Relaxed surfaces of Cu4Zn3Ga2 (R-3m)

Miller indices refer to the conventional cell with roughly a = 4.2 Å, c = 25.5 Å. A slab's termination, or an adsorbate's site, needn't be the most stable one. Unless it was free, the lattice is the bulk crystal's, which may come from another functional.

A (0001) slab (8 Cu, 4 Ga and 6 Zn atoms), relaxed in r2SCAN+rVV10:
18
Lattice="4.0974 0 0 -2.0487 3.5484 0 0 0 29.2727" pbc="T T F"
Ga 0 0 7.145
Cu 0 2.366 7.918
Zn 2.049 1.183 8.791
Cu 0 0 9.702
Zn 0 2.366 10.43
Cu 2.049 1.183 11.421
Zn 0 0 12.213
Cu 0 2.366 12.94
Ga 2.049 1.183 13.906
Ga 0 2.366 15.366
Cu 2.049 1.183 16.332
Zn 0 0 17.06
Cu 0 2.366 17.851
Zn 2.049 1.183 18.843
Cu 0 0 19.57
Zn 0 2.366 20.481
Cu 2.049 1.183 21.355
Ga 0 0 22.127

A (10-17) slab (20 Cu, 10 Ga and 15 Zn atoms), relaxed in r2SCAN+rVV10:
45
Lattice="4.0974 0 0 -2.0487 11.731 0 0 0 26.0832" pbc="T T F"
Zn 0.004 6.644 7.322
Ga 0.006 3.967 7.482
Cu 2.054 5.281 7.459
Zn 0.005 9.294 7.87
Cu 2.053 7.857 7.987
Zn 2.054 0.239 8.383
Cu 2.054 10.584 8.351
Cu 0.005 1.656 8.655
Ga 2.054 3.092 8.776
Ga 2.05 6.109 9.748
Cu 0 7.57 9.772
Zn 2.05 8.898 10.206
Cu 0.001 10.287 10.364
Zn 0.002 0.033 10.558
Cu 2.051 1.467 10.659
Zn 0.003 2.785 10.962
Cu 2.052 4.183 11.206
Ga 0.003 5.705 11.417
Ga -0.003 8.53 12.142
Cu 2.046 10.057 12.37
Zn -0.001 11.47 12.563
Cu -0.001 1.069 12.925
Zn 2.049 2.504 13.042
Cu 0.001 3.94 13.159
Zn 2.05 5.27 13.52
Cu 0.002 6.683 13.713
Ga 2.051 8.21 13.941
Ga 2.046 11.035 14.666
Cu 2.045 0.826 14.877
Zn -0.003 2.224 15.121
Cu 2.046 3.542 15.424
Zn -0.002 4.976 15.525
Cu 2.048 6.453 15.719
Zn -0.001 7.842 15.877
Cu 2.048 9.17 16.312
Ga -0.001 10.631 16.335
Ga 2.043 1.917 17.307
Cu -0.005 3.353 17.428
Zn 2.044 4.77 17.7
Cu -0.005 6.156 17.732
Cu -0.004 8.883 18.096
Zn 2.044 7.446 18.213
Ga -0.006 1.042 18.602
Cu -0.005 11.459 18.624
Zn 2.044 10.096 18.761

A (1 0 -1 10) slab (24 Cu, 12 Ga and 18 Zn atoms), relaxed in r2SCAN+rVV10 with the first 18 atoms held:
54
Lattice="4.0974 0 0 0 14.4557 0 0 0 24.4918" pbc="T T F"
Cu 0 1.437 11.15
Zn 2.049 2.827 11.23
Cu 0 4.266 11.239
Ga 2.049 5.771 11.155
Cu 0 10.066 11.213
Zn 2.049 11.506 11.222
Zn 2.049 14.394 11.226
Ga 2.049 8.562 11.297
Cu 0 12.895 11.302
Cu 2.049 4.341 13.19
Ga 0 8.674 13.195
Cu 2.049 1.343 13.342
Zn 0 2.842 13.266
Zn 0 5.73 13.27
Cu 2.049 7.17 13.279
Ga 0 11.465 13.337
Cu 2.049 12.97 13.253
Zn 0 14.409 13.262
Zn 2.049 5.811 6.875
Zn 2.049 8.572 6.983
Zn 2.049 11.39 7.099
Cu 0 12.843 7.122
Ga 2.049 14.329 7.088
Cu 0 4.481 7.192
Cu 0 9.956 7.192
Ga 2.049 3.056 7.309
Cu 0 7.134 7.285
Cu 2.049 1.38 9.141
Ga 0 2.874 9.092
Cu 2.049 7.174 9.13
Zn 0 14.381 9.112
Zn 0 11.488 9.164
Cu 2.049 12.945 9.223
Ga 0 5.728 9.325
Zn 0 8.561 9.273
Cu 2.049 9.973 9.255
Cu 0 7.263 15.237
Zn 2.049 8.675 15.219
Ga 2.049 11.508 15.167
Cu 0 4.291 15.268
Zn 2.049 5.748 15.328
Cu 0 1.4 15.351
Zn 2.049 2.855 15.38
Cu 0 10.062 15.362
Ga 2.049 14.362 15.399
Cu 2.049 10.102 17.207
Ga 0 14.18 17.183
Cu 2.049 7.28 17.299
Cu 2.049 12.755 17.3
Ga 0 2.907 17.404
Cu 2.049 4.393 17.37
Zn 0 5.846 17.393
Zn 0 8.664 17.509
Zn 0 11.425 17.616

A (11-20) slab (20 Cu, 10 Ga and 15 Zn atoms), relaxed in r2SCAN+rVV10:
45
Lattice="7.0969 0 0 2.3656 8.3103 0 0 0 22.3348" pbc="T T F"
Zn 0 0 6.967
Zn 4.8 1.554 6.967
Ga 2.416 3.408 7.025
Ga 7.046 4.903 7.025
Zn 4.662 6.756 6.967
Cu 2.39 0.957 7.078
Cu 7.193 2.444 7.094
Cu 2.27 5.866 7.094
Cu 7.073 7.354 7.078
Ga 5.957 3.413 9.046
Ga 3.506 4.898 9.046
Zn 3.548 0 9.104
Cu 5.935 0.931 9.14
Zn 1.223 1.641 9.133
Cu 3.608 2.471 9.11
Cu 5.855 5.84 9.11
Zn 8.239 6.669 9.133
Cu 3.527 7.379 9.14
Zn 0 0 11.167
Cu 2.402 0.913 11.167
Zn 4.752 1.675 11.167
Cu 7.115 2.483 11.167
Ga 2.389 3.409 11.167
Ga 7.074 4.901 11.167
Cu 2.347 5.827 11.167
Zn 4.711 6.636 11.167
Cu 7.061 7.397 11.167
Zn 3.548 0 13.231
Cu 5.935 0.931 13.195
Zn 1.223 1.641 13.202
Cu 3.608 2.471 13.225
Cu 5.855 5.84 13.225
Zn 8.239 6.669 13.202
Cu 3.527 7.379 13.195
Ga 5.957 3.413 13.289
Ga 3.506 4.898 13.289
Cu 7.193 2.444 15.241
Cu 2.27 5.866 15.241
Cu 2.39 0.957 15.257
Ga 2.416 3.408 15.31
Ga 7.046 4.903 15.31
Cu 7.073 7.354 15.257
Zn 0 0 15.368
Zn 4.8 1.554 15.368
Zn 4.662 6.756 15.368
